Relaxed crystal structures

La3Ge5 (Fdd2), relaxed in r2SCAN+rVV10:
{"group": "Fdd2", "cell": {"a": 6.079, "b": 18.171, "c": 14.347}, "sites": [["La", "8a", 0, 0, 0], ["La", "16b", 0.0042, 0.168, 0.4949], ["Ge", "8a", 0, 0, 0.5654], ["Ge", "16b", 0.0208, 0.1621, 0.9142], ["Ge", "16b", 0.0217, 0.3257, 0.5869]]}

LaMn2Ge2 (I4/mmm), relaxed in r2SCAN+rVV10:
{"group": "I4/mmm", "cell": {"a": 4.189, "c": 11.122}, "sites": [["La", "2a", 0, 0, 0], ["Mn", "4d", 0, 0.5, 0.25], ["Ge", "4e", 0, 0, 0.3789]]}

LaMn2Ge2 (I4/mmm), relaxed in PBEsol:
{"group": "I4/mmm", "cell": {"a": 4, "c": 10.92}, "sites": [["La", "2a", 0, 0, 0], ["Mn", "4d", 0, 0.5, 0.25], ["Ge", "4e", 0, 0, 0.373]]}

LaTi2Ge2 (I4/mmm), relaxed in r2SCAN+rVV10:
{"group": "I4/mmm", "cell": {"a": 4.164, "c": 11.926}, "sites": [["La", "2a", 0, 0, 0], ["Ti", "4d", 0, 0.5, 0.25], ["Ge", "4e", 0, 0, 0.3885]]}

LaTiGe (P4/nmm), relaxed in r2SCAN+rVV10:
{"group": "P4/nmm", "origin": 2, "cell": {"a": 4.138, "c": 8.228}, "sites": [["Ti", "2a", 0.75, 0.25, 0], ["Ge", "2c", 0.25, 0.25, 0.2153], ["La", "2c", 0.25, 0.25, 0.6503]]}

LaOs2Ge2 (I4/mmm), relaxed in r2SCAN+rVV10:
{"group": "I4/mmm", "cell": {"a": 4.284, "c": 10.17}, "sites": [["La", "2a", 0, 0, 0], ["Os", "4d", 0, 0.5, 0.25], ["Ge", "4e", 0, 0, 0.367]]}

LaNi2Ge2 (I4/mmm), relaxed in PBEsol:
{"group": "I4/mmm", "cell": {"a": 4.157, "c": 9.769}, "sites": [["La", "2a", 0, 0, 0], ["Ni", "4d", 0, 0.5, 0.25], ["Ge", "4e", 0, 0, 0.365]]}
